Relaxed structures from a DFT study of an adlayer of CO on Al/Sc-terminated Al3Sc(111)

They can include metastable forms and reference structures, such as a clean host or a free molecule. Learned potentials proposed many of the starting structures, and made any amorphous part.

A slab (Al48COSc16), relaxed in rev-vdW-DF2 with the first 32 atoms held:
66
Lattice="11.5808 0 0 -5.7904 10.0292 0 0 0 25" pbc="T T F"
Sc 0 0 6
Al 2.895 0 6
Sc 5.79 0 6
Al 8.686 0 6
Al -1.448 2.507 6
Al 1.448 2.507 6
Al 4.343 2.507 6
Al 7.238 2.507 6
Sc -2.895 5.015 6
Al 0 5.015 6
Sc 2.895 5.015 6
Al 5.79 5.015 6
Al -4.343 7.522 6
Al -1.448 7.522 6
Al 1.448 7.522 6
Al 4.343 7.522 6
Al 1.448 0.836 8.364
Al 4.343 0.836 8.364
Al 7.238 0.836 8.364
Al 10.133 0.836 8.364
Sc 0 3.343 8.364
Al 2.895 3.343 8.364
Sc 5.79 3.343 8.364
Al 8.686 3.343 8.364
Al -1.448 5.85 8.364
Al 1.448 5.85 8.364
Al 4.343 5.85 8.364
Al 7.238 5.85 8.364
Sc -2.895 8.358 8.364
Al 0 8.358 8.364
Sc 2.895 8.358 8.364
Al 5.79 8.358 8.364
Sc 2.89 1.675 10.728
Sc 8.682 1.676 10.724
Sc -0.006 6.687 10.724
Sc 5.788 6.688 10.724
Al -0.004 1.704 10.769
Al 5.785 1.703 10.771
Al -1.424 4.165 10.757
Al 1.418 4.165 10.769
Al 4.359 4.169 10.764
Al 7.2 4.162 10.762
Al -2.899 6.728 10.762
Al 2.892 6.722 10.773
Al -4.326 9.184 10.764
Al -1.478 9.182 10.771
Al 1.468 9.182 10.77
Al 4.31 9.178 10.773
Sc 8.683 5.016 13.045
Sc 5.785 0.003 13.063
Sc 11.577 0.003 13.06
Sc 2.891 5.016 13.06
Al -1.426 2.528 13.234
Al 4.364 2.531 13.245
Al -0.007 4.986 13.234
Al 5.783 4.987 13.235
Al -4.323 7.542 13.235
Al 1.463 7.54 13.246
Al -2.905 9.999 13.245
Al 2.887 10.007 13.246
Al 1.427 2.519 13.26
Al 7.218 2.52 13.252
Al -1.468 7.534 13.252
Al 4.324 7.533 13.257
C -2.868 5 15.277
O -2.852 4.99 16.429

A slab (Al48COSc16), relaxed in rev-vdW-DF2 with the first 32 atoms held:
66
Lattice="11.5808 0 0 -5.7904 10.0292 0 0 0 25" pbc="T T F"
Sc 0 0 6
Al 2.895 0 6
Sc 5.79 0 6
Al 8.686 0 6
Al -1.448 2.507 6
Al 1.448 2.507 6
Al 4.343 2.507 6
Al 7.238 2.507 6
Sc -2.895 5.015 6
Al 0 5.015 6
Sc 2.895 5.015 6
Al 5.79 5.015 6
Al -4.343 7.522 6
Al -1.448 7.522 6
Al 1.448 7.522 6
Al 4.343 7.522 6
Al 1.448 0.836 8.364
Al 4.343 0.836 8.364
Al 7.238 0.836 8.364
Al 10.133 0.836 8.364
Sc 0 3.343 8.364
Al 2.895 3.343 8.364
Sc 5.79 3.343 8.364
Al 8.686 3.343 8.364
Al -1.448 5.85 8.364
Al 1.448 5.85 8.364
Al 4.343 5.85 8.364
Al 7.238 5.85 8.364
Sc -2.895 8.358 8.364
Al 0 8.358 8.364
Sc 2.895 8.358 8.364
Al 5.79 8.358 8.364
Sc 8.742 1.69 10.675
Sc -0.001 6.713 10.724
Sc 5.779 6.693 10.697
Al 4.345 9.166 10.728
Al 0.027 1.695 10.756
Sc 2.903 1.657 10.771
Al 5.788 1.669 10.781
Al -1.419 4.18 10.813
Al 1.413 4.168 10.777
Al 4.371 4.153 10.794
Al 7.214 4.195 10.768
Al -2.909 6.704 10.789
Al 2.887 6.752 10.802
Al -4.327 9.168 10.77
Al -1.507 9.159 10.781
Al 1.437 9.2 10.802
C 7.236 0.868 12.065
Sc 5.74 10.015 13.042
Sc 8.638 4.926 13.147
Sc 2.854 5.007 13.055
Al 2.928 9.944 13.148
Al 7.024 2.546 13.238
Al -0.008 5 13.206
Al 5.701 5.004 13.161
Sc -0.126 9.966 13.179
Al 1.393 2.51 13.311
Al -1.554 7.464 13.288
Al 1.438 7.487 13.325
Al 4.294 7.492 13.254
Al 7.193 7.504 13.266
Al -2.999 9.944 13.27
Al -1.403 2.44 13.365
Al 4.282 2.54 13.375
O 8.581 3.06 14.026

A slab (Al48COSc16), relaxed in rev-vdW-DF2 with the first 32 atoms held:
66
Lattice="11.5808 0 0 -5.7904 10.0292 0 0 0 25" pbc="T T F"
Sc 0 0 6
Al 2.895 0 6
Sc 5.79 0 6
Al 8.686 0 6
Al -1.448 2.507 6
Al 1.448 2.507 6
Al 4.343 2.507 6
Al 7.238 2.507 6
Sc -2.895 5.015 6
Al 0 5.015 6
Sc 2.895 5.015 6
Al 5.79 5.015 6
Al -4.343 7.522 6
Al -1.448 7.522 6
Al 1.448 7.522 6
Al 4.343 7.522 6
Al 1.448 0.836 8.364
Al 4.343 0.836 8.364
Al 7.238 0.836 8.364
Al 10.133 0.836 8.364
Sc 0 3.343 8.364
Al 2.895 3.343 8.364
Sc 5.79 3.343 8.364
Al 8.686 3.343 8.364
Al -1.448 5.85 8.364
Al 1.448 5.85 8.364
Al 4.343 5.85 8.364
Al 7.238 5.85 8.364
Sc -2.895 8.358 8.364
Al 0 8.358 8.364
Sc 2.895 8.358 8.364
Al 5.79 8.358 8.364
Sc 8.691 1.648 10.689
Sc 2.89 1.714 10.73
Al 4.419 4.146 10.746
Al 1.468 4.191 10.727
Al -2.956 6.648 10.703
Sc 5.761 6.675 10.709
Al -1.427 9.275 10.664
Al -0.005 1.702 10.773
Al 5.804 1.691 10.798
Al -1.418 4.154 10.806
Al 7.25 4.167 10.82
Al 2.889 6.695 10.77
Al -4.295 9.17 10.809
Al 1.482 9.164 10.791
Al 4.308 9.165 10.774
Sc -0.056 6.705 10.891
Al -1.948 7.909 12.855
Sc 3.034 4.942 13.025
Sc 11.566 -0.001 13.062
Sc -0.015 9.914 13.107
Al 10.126 2.464 13.186
Al 0.191 4.81 13.225
Sc -2.694 5.135 13.206
Al 2.885 9.993 13.243
Al 1.475 2.494 13.294
Al 4.461 2.493 13.256
Al 7.274 2.509 13.273
Al 5.881 4.965 13.266
C -0.297 6.971 13.328
Al 1.645 7.488 13.299
Al 4.361 7.5 13.277
Al 7.103 7.5 13.314
Al 2.843 0.186 13.411
O -0.898 5.887 14.222

A slab (Al48COSc16), relaxed in rev-vdW-DF2 with the first 32 atoms held:
66
Lattice="11.5808 0 0 -5.7904 10.0292 0 0 0 25" pbc="T T F"
Sc 0 0 6
Al 2.895 0 6
Sc 5.79 0 6
Al 8.686 0 6
Al -1.448 2.507 6
Al 1.448 2.507 6
Al 4.343 2.507 6
Al 7.238 2.507 6
Sc -2.895 5.015 6
Al 0 5.015 6
Sc 2.895 5.015 6
Al 5.79 5.015 6
Al -4.343 7.522 6
Al -1.448 7.522 6
Al 1.448 7.522 6
Al 4.343 7.522 6
Al 1.448 0.836 8.364
Al 4.343 0.836 8.364
Al 7.238 0.836 8.364
Al 10.133 0.836 8.364
Sc 0 3.343 8.364
Al 2.895 3.343 8.364
Sc 5.79 3.343 8.364
Al 8.686 3.343 8.364
Al -1.448 5.85 8.364
Al 1.448 5.85 8.364
Al 4.343 5.85 8.364
Al 7.238 5.85 8.364
Sc -2.895 8.358 8.364
Al 0 8.358 8.364
Sc 2.895 8.358 8.364
Al 5.79 8.358 8.364
Sc 2.891 1.676 10.725
Sc -0.002 6.696 10.705
Sc 5.787 6.697 10.702
Al 0.005 1.695 10.756
Al 5.778 1.703 10.762
Sc 8.683 1.671 10.757
Al -1.448 4.175 10.798
Al 1.41 4.165 10.772
Al 4.365 4.167 10.762
Al 7.225 4.17 10.803
Al -2.898 6.707 10.787
Al 2.892 6.732 10.769
Al -4.317 9.18 10.76
Al -1.485 9.178 10.767
Al 1.464 9.183 10.755
Al 4.318 9.18 10.757
Sc 2.891 5.011 13.049
Sc -0.011 10.013 13.054
Sc 5.793 10.013 13.062
Al 1.431 2.507 13.239
Al 4.364 2.511 13.237
Al 0.04 5.01 13.169
Al 5.729 5.013 13.163
Sc 8.68 4.987 13.228
Al -4.327 7.549 13.218
Al -1.461 7.541 13.238
Al 2.885 9.975 13.19
Al -1.389 2.442 13.261
Al 7.175 2.433 13.271
Al 1.465 7.539 13.259
Al 4.319 7.525 13.254
Al -2.903 9.998 13.258
C 8.696 3.099 14.558
O 8.685 4.147 15.246

A slab (Al48C4O4Sc16), relaxed in rev-vdW-DF2 with the first 32 atoms held:
72
Lattice="11.5808 0 0 -5.7904 10.0292 0 0 0 25" pbc="T T F"
Sc 0 0 6
Al 2.895 0 6
Sc 5.79 0 6
Al 8.686 0 6
Al -1.448 2.507 6
Al 1.448 2.507 6
Al 4.343 2.507 6
Al 7.238 2.507 6
Sc -2.895 5.015 6
Al 0 5.015 6
Sc 2.895 5.015 6
Al 5.79 5.015 6
Al -4.343 7.522 6
Al -1.448 7.522 6
Al 1.448 7.522 6
Al 4.343 7.522 6
Al 1.448 0.836 8.364
Al 4.343 0.836 8.364
Al 7.238 0.836 8.364
Al 10.133 0.836 8.364
Sc 0 3.343 8.364
Al 2.895 3.343 8.364
Sc 5.79 3.343 8.364
Al 8.686 3.343 8.364
Al -1.448 5.85 8.364
Al 1.448 5.85 8.364
Al 4.343 5.85 8.364
Al 7.238 5.85 8.364
Sc -2.895 8.358 8.364
Al 0 8.358 8.364
Sc 2.895 8.358 8.364
Al 5.79 8.358 8.364
Sc 2.889 1.675 10.736
Sc 8.679 1.675 10.735
Sc -0.006 6.69 10.735
Sc 5.784 6.69 10.735
Al -0.005 1.706 10.76
Al 5.785 1.706 10.76
Al -1.431 4.169 10.756
Al 1.415 4.166 10.76
Al 4.359 4.169 10.756
Al 7.206 4.167 10.759
Al -2.901 6.72 10.759
Al 2.89 6.72 10.759
Al -4.326 9.184 10.756
Al -1.48 9.181 10.76
Al 1.464 9.184 10.756
Al 4.311 9.181 10.759
Sc 5.78 0.006 13.055
Sc 11.57 0.005 13.054
Sc 2.885 5.022 13.055
Sc 8.675 5.02 13.054
Al -1.43 2.53 13.243
Al 4.36 2.531 13.244
Al -0.011 4.988 13.243
Al 5.779 4.988 13.242
Al -4.325 7.545 13.243
Al 1.465 7.545 13.242
Al -2.907 10.002 13.244
Al 2.884 10.002 13.242
Al 1.419 2.524 13.257
Al 7.21 2.524 13.255
Al -1.476 7.538 13.256
Al 4.314 7.539 13.254
C 5.774 0.01 15.293
C 8.661 5.022 15.292
C 2.888 5.051 15.292
C 5.758 10.027 15.292
O 5.772 0.012 16.442
O 8.654 5.022 16.442
O 2.891 5.067 16.442
O 5.746 10.022 16.442

A slab (Al48C4O4Sc16), relaxed in rev-vdW-DF2 with the first 32 atoms held:
72
Lattice="11.5808 0 0 -5.7904 10.0292 0 0 0 25" pbc="T T F"
Sc 0 0 6
Al 2.895 0 6
Sc 5.79 0 6
Al 8.686 0 6
Al -1.448 2.507 6
Al 1.448 2.507 6
Al 4.343 2.507 6
Al 7.238 2.507 6
Sc -2.895 5.015 6
Al 0 5.015 6
Sc 2.895 5.015 6
Al 5.79 5.015 6
Al -4.343 7.522 6
Al -1.448 7.522 6
Al 1.448 7.522 6
Al 4.343 7.522 6
Al 1.448 0.836 8.364
Al 4.343 0.836 8.364
Al 7.238 0.836 8.364
Al 10.133 0.836 8.364
Sc 0 3.343 8.364
Al 2.895 3.343 8.364
Sc 5.79 3.343 8.364
Al 8.686 3.343 8.364
Al -1.448 5.85 8.364
Al 1.448 5.85 8.364
Al 4.343 5.85 8.364
Al 7.238 5.85 8.364
Sc -2.895 8.358 8.364
Al 0 8.358 8.364
Sc 2.895 8.358 8.364
Al 5.79 8.358 8.364
Sc 2.889 1.675 10.735
Sc 8.679 1.675 10.736
Sc -0.006 6.69 10.735
Sc 5.784 6.69 10.735
Al -0.005 1.706 10.76
Al 5.785 1.706 10.759
Al -1.431 4.169 10.757
Al 1.415 4.167 10.759
Al 4.359 4.169 10.756
Al 7.205 4.166 10.76
Al -2.901 6.72 10.759
Al 2.89 6.72 10.76
Al -4.326 9.184 10.756
Al -1.48 9.181 10.759
Al 1.464 9.184 10.757
Al 4.31 9.181 10.76
Sc 5.779 0.006 13.055
Sc 11.571 0.005 13.055
Sc 2.884 5.02 13.054
Sc 8.675 5.021 13.055
Al -1.43 2.53 13.245
Al 4.36 2.531 13.242
Al -0.012 4.988 13.242
Al 5.779 4.988 13.243
Al -4.325 7.545 13.242
Al 1.465 7.545 13.244
Al -2.907 10.002 13.241
Al 2.884 10.002 13.245
Al 1.419 2.523 13.255
Al 7.21 2.524 13.257
Al -1.476 7.539 13.255
Al 4.314 7.538 13.256
C 5.743 0.023 15.292
C -2.908 5.047 15.292
C 2.861 5.008 15.292
C 5.79 10.021 15.292
O 5.723 0.032 16.442
O 2.849 5.001 16.442
O -2.908 5.062 16.442
O 5.797 10.013 16.442

A slab (Al48C4O4Sc16), relaxed in rev-vdW-DF2 with the first 32 atoms held:
72
Lattice="11.5808 0 0 -5.7904 10.0292 0 0 0 25" pbc="T T F"
Sc 0 0 6
Al 2.895 0 6
Sc 5.79 0 6
Al 8.686 0 6
Al -1.448 2.507 6
Al 1.448 2.507 6
Al 4.343 2.507 6
Al 7.238 2.507 6
Sc -2.895 5.015 6
Al 0 5.015 6
Sc 2.895 5.015 6
Al 5.79 5.015 6
Al -4.343 7.522 6
Al -1.448 7.522 6
Al 1.448 7.522 6
Al 4.343 7.522 6
Al 1.448 0.836 8.364
Al 4.343 0.836 8.364
Al 7.238 0.836 8.364
Al 10.133 0.836 8.364
Sc 0 3.343 8.364
Al 2.895 3.343 8.364
Sc 5.79 3.343 8.364
Al 8.686 3.343 8.364
Al -1.448 5.85 8.364
Al 1.448 5.85 8.364
Al 4.343 5.85 8.364
Al 7.238 5.85 8.364
Sc -2.895 8.358 8.364
Al 0 8.358 8.364
Sc 2.895 8.358 8.364
Al 5.79 8.358 8.364
Sc 2.889 1.675 10.735
Sc 8.68 1.675 10.735
Sc -0.006 6.689 10.735
Sc 5.784 6.689 10.736
Al -0.005 1.705 10.759
Al 5.785 1.705 10.76
Al -1.431 4.169 10.756
Al 1.416 4.166 10.759
Al 4.36 4.169 10.757
Al 7.206 4.166 10.76
Al -2.9 6.72 10.76
Al 2.89 6.72 10.76
Al -4.326 9.184 10.756
Al -1.48 9.181 10.759
Al 1.464 9.184 10.756
Al 4.311 9.181 10.76
Sc 5.782 0.004 13.055
Sc 11.573 0.006 13.055
Sc 2.885 5.019 13.055
Sc 8.676 5.018 13.055
Al -1.429 2.529 13.242
Al 4.361 2.529 13.244
Al -0.011 4.987 13.242
Al 5.779 4.987 13.244
Al -4.324 7.544 13.245
Al 1.466 7.544 13.242
Al -2.905 10.002 13.242
Al 2.886 10.002 13.244
Al 1.42 2.524 13.253
Al 7.21 2.522 13.255
Al -1.476 7.537 13.256
Al 4.315 7.538 13.258
C 0.028 0.029 15.293
C 2.863 5.009 15.293
C 8.674 4.992 15.293
C 0.005 10.013 15.293
O 0.049 0.042 16.442
O 2.851 5.002 16.442
O 8.673 4.976 16.443
O 0.016 10 16.443

A slab (Al48C6O6Sc16), relaxed in rev-vdW-DF2 with the first 32 atoms held:
76
Lattice="11.5808 0 0 -5.7904 10.0292 0 0 0 25" pbc="T T F"
Sc 0 0 6
Al 2.895 0 6
Sc 5.79 0 6
Al 8.686 0 6
Al -1.448 2.507 6
Al 1.448 2.507 6
Al 4.343 2.507 6
Al 7.238 2.507 6
Sc -2.895 5.015 6
Al 0 5.015 6
Sc 2.895 5.015 6
Al 5.79 5.015 6
Al -4.343 7.522 6
Al -1.448 7.522 6
Al 1.448 7.522 6
Al 4.343 7.522 6
Al 1.448 0.836 8.364
Al 4.343 0.836 8.364
Al 7.238 0.836 8.364
Al 10.133 0.836 8.364
Sc 0 3.343 8.364
Al 2.895 3.343 8.364
Sc 5.79 3.343 8.364
Al 8.686 3.343 8.364
Al -1.448 5.85 8.364
Al 1.448 5.85 8.364
Al 4.343 5.85 8.364
Al 7.238 5.85 8.364
Sc -2.895 8.358 8.364
Al 0 8.358 8.364
Sc 2.895 8.358 8.364
Al 5.79 8.358 8.364
Al -0.003 1.697 10.74
Sc 2.883 1.656 10.731
Al 5.77 1.7 10.736
Al -1.442 4.173 10.747
Sc 0.011 6.683 10.749
Sc 5.782 6.694 10.722
Al -4.324 9.178 10.743
Al 1.468 9.198 10.734
Sc 8.666 1.691 10.761
Al 1.431 4.154 10.766
Al 4.346 4.168 10.768
Al 7.209 4.18 10.761
Al -2.893 6.701 10.773
Al 2.903 6.715 10.763
Al -1.475 9.173 10.752
Al 4.304 9.19 10.757
Sc 0.003 0.002 13.059
Sc 5.788 0.008 13.061
Al -0.013 4.929 13.146
Al -1.355 2.493 13.164
Al 1.426 2.469 13.236
Al 4.314 2.459 13.211
Al 7.086 2.535 13.172
Sc 2.876 5.027 13.161
Al 5.777 5.034 13.182
Sc 8.679 5.002 13.173
Al -1.386 7.546 13.219
Al 1.518 7.633 13.165
Al 4.343 7.582 13.242
Al 7.205 7.567 13.192
Al 8.689 0.022 13.265
Al -2.898 9.951 13.261
C 8.76 3.696 14.947
C 1.707 5.7 14.903
C 3.938 4.413 14.982
C -2.955 6.235 14.994
C 11.564 0.005 15.299
C 0.038 10 15.304
O 1.242 5.971 15.941
O 8.789 3.166 15.986
O 4.352 4.174 16.047
O -2.981 6.715 16.057
O 11.555 0.006 16.447
O 0.059 9.979 16.451

A slab (Al48C6O6Sc16), relaxed in rev-vdW-DF2 with the first 32 atoms held:
76
Lattice="11.5808 0 0 -5.7904 10.0292 0 0 0 25" pbc="T T F"
Sc 0 0 6
Al 2.895 0 6
Sc 5.79 0 6
Al 8.686 0 6
Al -1.448 2.507 6
Al 1.448 2.507 6
Al 4.343 2.507 6
Al 7.238 2.507 6
Sc -2.895 5.015 6
Al 0 5.015 6
Sc 2.895 5.015 6
Al 5.79 5.015 6
Al -4.343 7.522 6
Al -1.448 7.522 6
Al 1.448 7.522 6
Al 4.343 7.522 6
Al 1.448 0.836 8.364
Al 4.343 0.836 8.364
Al 7.238 0.836 8.364
Al 10.133 0.836 8.364
Sc 0 3.343 8.364
Al 2.895 3.343 8.364
Sc 5.79 3.343 8.364
Al 8.686 3.343 8.364
Al -1.448 5.85 8.364
Al 1.448 5.85 8.364
Al 4.343 5.85 8.364
Al 7.238 5.85 8.364
Sc -2.895 8.358 8.364
Al 0 8.358 8.364
Sc 2.895 8.358 8.364
Al 5.79 8.358 8.364
Al -0.003 1.697 10.74
Sc 2.883 1.656 10.731
Al 5.77 1.7 10.736
Al -1.441 4.173 10.747
Sc 0.011 6.683 10.749
Sc 5.782 6.694 10.722
Al -4.324 9.178 10.743
Al 1.468 9.198 10.734
Sc 8.667 1.691 10.761
Al 1.431 4.154 10.766
Al 4.346 4.168 10.768
Al 7.209 4.18 10.76
Al -2.893 6.701 10.773
Al 2.903 6.715 10.763
Al -1.475 9.173 10.751
Al 4.304 9.19 10.757
Sc 0.003 0.002 13.059
Sc 5.788 0.008 13.061
Al -0.012 4.928 13.144
Al -1.354 2.493 13.165
Al 1.428 2.469 13.238
Al 4.314 2.459 13.215
Al 7.086 2.535 13.171
Sc 2.877 5.029 13.161
Al 5.778 5.033 13.179
Sc 8.68 5.002 13.173
Al -1.385 7.546 13.217
Al 1.519 7.633 13.165
Al 4.342 7.584 13.24
Al 7.205 7.567 13.193
Al 8.689 0.023 13.264
Al -2.898 9.951 13.261
C 8.753 3.696 14.947
C 1.704 5.695 14.903
C 3.953 4.441 14.982
C -2.946 6.235 14.993
C 0.043 9.991 15.303
C 5.768 10.021 15.299
O 1.237 5.964 15.941
O 8.777 3.166 15.986
O 4.374 4.214 16.047
O -2.969 6.715 16.057
O 5.756 10.013 16.447
O 0.066 9.964 16.45

A slab (Al48C6O6Sc16), relaxed in rev-vdW-DF2 with the first 32 atoms held:
76
Lattice="11.5808 0 0 -5.7904 10.0292 0 0 0 25" pbc="T T F"
Sc 0 0 6
Al 2.895 0 6
Sc 5.79 0 6
Al 8.686 0 6
Al -1.448 2.507 6
Al 1.448 2.507 6
Al 4.343 2.507 6
Al 7.238 2.507 6
Sc -2.895 5.015 6
Al 0 5.015 6
Sc 2.895 5.015 6
Al 5.79 5.015 6
Al -4.343 7.522 6
Al -1.448 7.522 6
Al 1.448 7.522 6
Al 4.343 7.522 6
Al 1.448 0.836 8.364
Al 4.343 0.836 8.364
Al 7.238 0.836 8.364
Al 10.133 0.836 8.364
Sc 0 3.343 8.364
Al 2.895 3.343 8.364
Sc 5.79 3.343 8.364
Al 8.686 3.343 8.364
Al -1.448 5.85 8.364
Al 1.448 5.85 8.364
Al 4.343 5.85 8.364
Al 7.238 5.85 8.364
Sc -2.895 8.358 8.364
Al 0 8.358 8.364
Sc 2.895 8.358 8.364
Al 5.79 8.358 8.364
Al 0.005 1.699 10.732
Sc 2.885 1.654 10.729
Al 5.776 1.701 10.748
Al 7.218 4.168 10.749
Sc 0.004 6.698 10.72
Al -4.328 9.176 10.74
Al 4.309 9.197 10.74
Sc 8.687 1.694 10.758
Al -1.433 4.187 10.755
Al 1.432 4.17 10.774
Al 4.341 4.153 10.758
Al -2.899 6.7 10.773
Al 2.885 6.719 10.764
Sc 5.771 6.68 10.759
Al -1.481 9.174 10.757
Al 1.474 9.195 10.755
Sc 5.778 0.006 13.062
Sc 11.574 0.009 13.059
Al 5.778 4.901 13.126
Al -1.317 2.536 13.152
Al 1.457 2.464 13.221
Al 4.333 2.469 13.244
Al 7.132 2.488 13.189
Sc 2.896 5.038 13.159
Sc 8.658 4.997 13.178
Al -0.017 5.051 13.172
Al -1.415 7.555 13.241
Al 1.459 7.602 13.23
Al 4.273 7.629 13.183
Al 7.194 7.564 13.173
Al 8.67 0.027 13.265
Al -2.905 9.955 13.263
C 4.124 5.593 14.901
C 8.89 3.714 14.955
C 1.767 4.602 14.992
C -3.321 6.157 15.007
C 5.798 0.028 15.302
C 5.763 9.984 15.301
O 4.61 5.822 15.94
O 8.963 3.192 15.995
O 1.327 4.431 16.059
O -3.479 6.605 16.071
O 5.808 0.04 16.45
O 5.755 9.954 16.448

A slab (Al48C6O6Sc16), relaxed in rev-vdW-DF2 with the first 32 atoms held:
76
Lattice="11.5808 0 0 -5.7904 10.0292 0 0 0 25" pbc="T T F"
Sc 0 0 6
Al 2.895 0 6
Sc 5.79 0 6
Al 8.686 0 6
Al -1.448 2.507 6
Al 1.448 2.507 6
Al 4.343 2.507 6
Al 7.238 2.507 6
Sc -2.895 5.015 6
Al 0 5.015 6
Sc 2.895 5.015 6
Al 5.79 5.015 6
Al -4.343 7.522 6
Al -1.448 7.522 6
Al 1.448 7.522 6
Al 4.343 7.522 6
Al 1.448 0.836 8.364
Al 4.343 0.836 8.364
Al 7.238 0.836 8.364
Al 10.133 0.836 8.364
Sc 0 3.343 8.364
Al 2.895 3.343 8.364
Sc 5.79 3.343 8.364
Al 8.686 3.343 8.364
Al -1.448 5.85 8.364
Al 1.448 5.85 8.364
Al 4.343 5.85 8.364
Al 7.238 5.85 8.364
Sc -2.895 8.358 8.364
Al 0 8.358 8.364
Sc 2.895 8.358 8.364
Al 5.79 8.358 8.364
Al -0.003 1.697 10.74
Sc 2.883 1.656 10.731
Al 5.77 1.7 10.736
Al -1.442 4.173 10.747
Sc 0.011 6.683 10.749
Sc 5.782 6.694 10.722
Al -4.324 9.178 10.743
Al 1.468 9.198 10.734
Sc 8.666 1.691 10.761
Al 1.431 4.154 10.766
Al 4.346 4.168 10.768
Al 7.209 4.18 10.761
Al -2.893 6.701 10.773
Al 2.903 6.715 10.763
Al -1.475 9.173 10.752
Al 4.304 9.19 10.757
Sc 0.003 0.002 13.059
Sc 5.788 0.008 13.061
Al -0.013 4.929 13.146
Al -1.355 2.493 13.164
Al 1.427 2.469 13.236
Al 4.314 2.459 13.212
Al 7.086 2.535 13.172
Sc 2.876 5.027 13.162
Al 5.777 5.033 13.182
Sc 8.68 5.002 13.173
Al -1.385 7.546 13.219
Al 1.519 7.633 13.164
Al 4.343 7.582 13.242
Al 7.205 7.567 13.192
Al 8.689 0.022 13.265
Al -2.898 9.951 13.261
C 8.763 3.697 14.948
C 1.706 5.705 14.902
C 3.936 4.416 14.984
C -2.956 6.235 14.994
C 11.562 0.005 15.299
C 0.035 10.001 15.304
O 1.24 5.977 15.939
O 8.793 3.167 15.986
O 4.349 4.178 16.05
O -2.983 6.715 16.057
O 11.552 0.007 16.447
O 0.055 9.981 16.451

A slab (Al48C8O8Sc16), relaxed in rev-vdW-DF2 with the first 32 atoms held:
80
Lattice="11.5808 0 0 -5.7904 10.0292 0 0 0 25" pbc="T T F"
Sc 0 0 6
Al 2.895 0 6
Sc 5.79 0 6
Al 8.686 0 6
Al -1.448 2.507 6
Al 1.448 2.507 6
Al 4.343 2.507 6
Al 7.238 2.507 6
Sc -2.895 5.015 6
Al 0 5.015 6
Sc 2.895 5.015 6
Al 5.79 5.015 6
Al -4.343 7.522 6
Al -1.448 7.522 6
Al 1.448 7.522 6
Al 4.343 7.522 6
Al 1.448 0.836 8.364
Al 4.343 0.836 8.364
Al 7.238 0.836 8.364
Al 10.133 0.836 8.364
Sc 0 3.343 8.364
Al 2.895 3.343 8.364
Sc 5.79 3.343 8.364
Al 8.686 3.343 8.364
Al -1.448 5.85 8.364
Al 1.448 5.85 8.364
Al 4.343 5.85 8.364
Al 7.238 5.85 8.364
Sc -2.895 8.358 8.364
Al 0 8.358 8.364
Sc 2.895 8.358 8.364
Al 5.79 8.358 8.364
Al 1.445 4.184 10.739
Al 7.235 4.186 10.739
Al -1.45 9.198 10.739
Al 4.339 9.2 10.739
Al -0.01 1.7 10.763
Sc 2.894 1.679 10.752
Al 5.78 1.701 10.762
Sc 8.684 1.682 10.752
Al -1.434 4.168 10.76
Al 4.356 4.168 10.761
Al -2.905 6.715 10.763
Sc -0.001 6.694 10.752
Al 2.885 6.715 10.762
Sc 5.788 6.696 10.752
Al -4.329 9.183 10.76
Al 1.461 9.183 10.761
Al 1.4 2.547 13.099
Al 7.187 2.548 13.099
Al 0.002 4.963 13.097
Al 5.794 4.968 13.096
Al -1.495 7.561 13.099
Al 4.292 7.563 13.099
Al -2.893 9.978 13.097
Al 2.899 9.983 13.096
Sc 0.015 0.015 13.195
Sc 5.804 0.018 13.195
Al -1.422 2.528 13.223
Al 4.367 2.531 13.223
Sc -2.88 5.03 13.195
Sc 2.909 5.033 13.195
Al -4.318 7.543 13.223
Al 1.472 7.546 13.223
C 1.217 0.691 14.927
C 7.023 0.659 14.928
C -1.678 5.707 14.927
C 4.129 5.674 14.928
C 7.647 4.409 15.026
C 1.833 4.455 15.027
C 4.752 9.423 15.026
C -1.062 9.466 15.026
O 7.517 0.933 15.948
O 1.706 0.978 15.947
O 4.624 5.947 15.948
O -1.189 5.993 15.946
O 7.212 4.145 16.071
O 1.39 4.207 16.072
O -1.505 9.217 16.071
O 4.316 9.159 16.071

A slab (Al48C8O8Sc16), relaxed in rev-vdW-DF2 with the first 32 atoms held:
80
Lattice="11.5808 0 0 -5.7904 10.0292 0 0 0 25" pbc="T T F"
Sc 0 0 6
Al 2.895 0 6
Sc 5.79 0 6
Al 8.686 0 6
Al -1.448 2.507 6
Al 1.448 2.507 6
Al 4.343 2.507 6
Al 7.238 2.507 6
Sc -2.895 5.015 6
Al 0 5.015 6
Sc 2.895 5.015 6
Al 5.79 5.015 6
Al -4.343 7.522 6
Al -1.448 7.522 6
Al 1.448 7.522 6
Al 4.343 7.522 6
Al 1.448 0.836 8.364
Al 4.343 0.836 8.364
Al 7.238 0.836 8.364
Al 10.133 0.836 8.364
Sc 0 3.343 8.364
Al 2.895 3.343 8.364
Sc 5.79 3.343 8.364
Al 8.686 3.343 8.364
Al -1.448 5.85 8.364
Al 1.448 5.85 8.364
Al 4.343 5.85 8.364
Al 7.238 5.85 8.364
Sc -2.895 8.358 8.364
Al 0 8.358 8.364
Sc 2.895 8.358 8.364
Al 5.79 8.358 8.364
Sc 2.902 1.668 10.742
Al 5.776 1.678 10.731
Al -1.44 4.162 10.718
Al 7.201 4.199 10.724
Al -2.895 6.718 10.724
Al 2.882 6.699 10.749
Al -4.341 9.192 10.744
Al 1.442 9.195 10.745
Al -0.007 1.687 10.776
Sc 8.646 1.7 10.786
Al 1.428 4.153 10.771
Al 4.354 4.188 10.755
Sc -0.011 6.67 10.756
Sc 5.768 6.711 10.761
Al -1.475 9.164 10.761
Al 4.303 9.204 10.763
Sc -2.886 5.029 13.04
Al -1.443 2.545 13.143
Al 4.392 2.556 13.102
Al -4.244 7.517 13.143
Al 1.46 7.547 13.109
Al 2.89 10.011 13.15
Al 1.487 2.474 13.225
Al -0.044 4.89 13.162
Sc 2.876 5.021 13.192
Al 5.833 5.06 13.201
Al -1.47 7.482 13.228
Al 4.226 7.568 13.171
Al -2.92 9.95 13.156
Sc -0.04 10.021 13.16
Sc 5.779 9.997 13.191
Al 7.204 2.578 13.268
C 4.581 0.681 14.898
C -0.32 1.145 15.027
C 3.978 4.393 14.991
C 1.707 5.614 14.968
C 5.999 8.691 14.954
C 0.92 9.249 14.977
C 7.561 2.214 15.224
C -2.838 5.18 15.273
O 4.125 0.954 15.94
O 4.419 4.13 16.038
O 1.215 5.855 15.996
O 6.075 8.157 15.988
O 1.309 8.966 16.04
O -0.451 1.612 16.086
O 7.71 2.075 16.354
O -2.816 5.255 16.419
